Relaxed surfaces of MgSe (F-43m)

Miller indices refer to the conventional cell with roughly a = 5.9 Å. A slab's termination, or an adsorbate's site, needn't be the most stable one. Unless it was free, the lattice is the bulk crystal's, which may come from another functional.

A (211) slab (13 Mg and 13 Se atoms), relaxed in r2SCAN with the first 10 atoms held:
26
Lattice="4.2052 0 0 0 10.3006 0 0 0 28.8873" pbc="T T F"
Se 0 4.292 12.016
Mg 0 6.867 12.016
Se 2.103 0.858 13.23
Mg 2.103 3.434 13.23
Mg 0 0 14.444
Se 0 7.725 14.444
Se 2.103 4.292 15.658
Mg 2.103 6.867 15.658
Se 0 0.858 16.872
Mg 0 3.434 16.872
Se 0 7.372 6.814
Mg 2.102 6.101 7.39
Se 2.103 3.791 8.225
Mg 4.204 8.555 8.943
Mg 0 3.381 9.48
Se 0 0.693 9.577
Se 2.103 7.753 10.61
Mg 2.103 0.1 10.845
Mg 2.095 0.001 18.138
Se 2.179 7.699 18.12
Se 0.15 4.261 19.325
Mg 0.081 6.866 19.399
Mg 2.283 3.055 20.082
Se 1.597 0.767 20.517
Mg 2.215 8.843 21.462
Se 0.097 7.528 21.829
